Relaxed structures: Fm-3m PbTe(100) on Fm-3m Mg2Sn(110)

3 cells of PbTe(100) on 2 of Mg2Sn(110), with [011] along [1-10]; the film is strained by +3.5% and −2.4% in the plane and +0.1% along its normal. The learned potential PET-MAD placed the film on the substrate, for up to three pairs of terminations. DFT then relaxed up to 6 Å on each side of the interface, with the rest of the substrate held and the rest of the film rigid, and the same atoms of each slab alone.

The interface (40 Mg, 21 Pb, 20 Sn and 21 Te atoms), relaxed in r2SCAN+rVV10:
102
Lattice="4.7641 0 0 0 13.4749 0 0 0 57.6" pbc="T T F"
Sn 2.385 3.37 6.763
Sn 2.385 10.107 6.763
Mg 0.003 1.825 7.048
Mg 0.003 4.908 7.049
Mg 0.003 8.563 7.048
Mg 0.003 11.646 7.049
Mg 2.383 1.732 9.232
Mg 2.385 5.004 9.229
Mg 2.383 8.47 9.232
Mg 2.385 11.741 9.229
Sn 4.763 0 9.258
Sn 4.763 6.738 9.258
Mg 0 1.684 11.655
Sn 2.382 3.369 11.655
Mg 0 5.053 11.655
Mg 0 8.422 11.655
Sn 2.382 10.106 11.655
Mg 0 11.79 11.655
Sn 0 0 14.037
Mg 2.382 1.684 14.037
Mg 2.382 5.053 14.037
Sn 0 6.737 14.037
Mg 2.382 8.422 14.037
Mg 2.382 11.79 14.037
Mg 0 1.684 16.419
Sn 2.382 3.369 16.419
Mg 0 5.053 16.419
Mg 0 8.422 16.419
Sn 2.382 10.106 16.419
Mg 0 11.79 16.419
Sn 0 0 18.801
Mg 2.382 1.684 18.801
Mg 2.382 5.053 18.801
Sn 0 6.737 18.801
Mg 2.382 8.422 18.801
Mg 2.382 11.79 18.801
Mg 0 1.684 21.183
Sn 2.382 3.369 21.183
Mg 0 5.053 21.183
Mg 0 8.422 21.183
Sn 2.382 10.106 21.183
Mg 0 11.79 21.183
Sn 0 0 23.565
Mg 2.382 1.684 23.565
Mg 2.382 5.053 23.565
Sn 0 6.737 23.565
Mg 2.382 8.422 23.565
Mg 2.382 11.79 23.565
Mg 4.762 8.455 25.886
Sn 2.38 10.107 25.891
Mg 4.762 11.759 25.887
Mg 4.763 1.692 25.966
Mg 4.763 5.046 25.966
Sn 2.381 3.369 26.118
Sn 4.762 6.823 28.215
Mg 2.379 8.461 28.248
Mg 2.379 11.754 28.247
Sn 4.761 13.391 28.216
Mg 2.379 1.49 28.429
Mg 2.38 5.25 28.428
Te 2.376 10.108 30.666
Pb 4.762 7.764 31.098
Pb 4.763 12.451 31.099
Te 2.375 1.185 31.407
Te 2.376 5.557 31.406
Pb 4.761 3.37 31.496
Pb 2.388 1.073 34.593
Te 4.755 3.372 34.551
Pb 2.388 5.672 34.592
Te 4.756 7.886 34.607
Te 4.755 12.334 34.608
Pb 2.39 10.111 34.672
Te 2.374 1.125 37.809
Pb 4.756 3.37 37.809
Te 2.374 5.616 37.809
Pb 4.756 7.862 37.809
Te 2.374 10.108 37.809
Pb 4.756 12.354 37.809
Pb 2.374 1.125 41.067
Te 4.756 3.37 41.067
Pb 2.374 5.616 41.067
Te 4.756 7.862 41.067
Pb 2.374 10.108 41.067
Te 4.756 12.354 41.067
Te 2.374 1.125 44.325
Pb 4.756 3.37 44.325
Te 2.374 5.616 44.325
Pb 4.756 7.862 44.325
Te 2.374 10.108 44.325
Pb 4.756 12.354 44.325
Te 4.755 3.366 47.619
Te 4.755 7.857 47.619
Te 4.755 12.349 47.619
Pb 2.38 1.126 47.714
Pb 2.38 5.618 47.714
Pb 2.38 10.11 47.714
Pb 4.749 3.383 50.685
Pb 4.749 7.874 50.685
Pb 4.749 12.366 50.685
Te 2.369 1.128 50.832
Te 2.369 5.619 50.832
Te 2.369 10.111 50.832

The strained slab of Fm-3m PbTe(100) alone (21 Pb and 21 Te atoms), relaxed in r2SCAN+rVV10:
42
Lattice="4.7641 0 0 0 13.4749 0 0 0 33.6" pbc="T T F"
Te 2.427 1.123 7.057
Te 2.427 5.614 7.057
Te 2.427 10.105 7.057
Pb 4.626 3.369 7.208
Pb 4.626 7.86 7.208
Pb 4.625 12.352 7.208
Pb 2.372 1.121 10.172
Pb 2.371 5.614 10.172
Pb 2.371 10.105 10.172
Te 0.036 3.368 10.259
Te 0.036 7.86 10.259
Te 0.036 12.351 10.259
Te 2.371 1.121 13.539
Pb 4.753 3.367 13.539
Te 2.371 5.613 13.539
Pb 4.753 7.859 13.539
Te 2.371 10.104 13.539
Pb 4.753 12.35 13.539
Pb 2.371 1.121 16.797
Te 4.753 3.367 16.797
Pb 2.371 5.613 16.797
Te 4.753 7.859 16.797
Pb 2.371 10.104 16.797
Te 4.753 12.35 16.797
Te 2.371 1.121 20.055
Pb 4.753 3.367 20.055
Te 2.371 5.613 20.055
Pb 4.753 7.859 20.055
Te 2.371 10.104 20.055
Pb 4.753 12.35 20.055
Te 4.752 3.362 23.349
Te 4.752 7.854 23.349
Te 4.752 12.345 23.349
Pb 2.377 1.123 23.444
Pb 2.377 5.614 23.444
Pb 2.377 10.106 23.444
Pb 4.747 3.379 26.415
Pb 4.747 7.871 26.415
Pb 4.747 12.362 26.415
Te 2.366 1.124 26.561
Te 2.366 5.616 26.561
Te 2.366 10.107 26.561
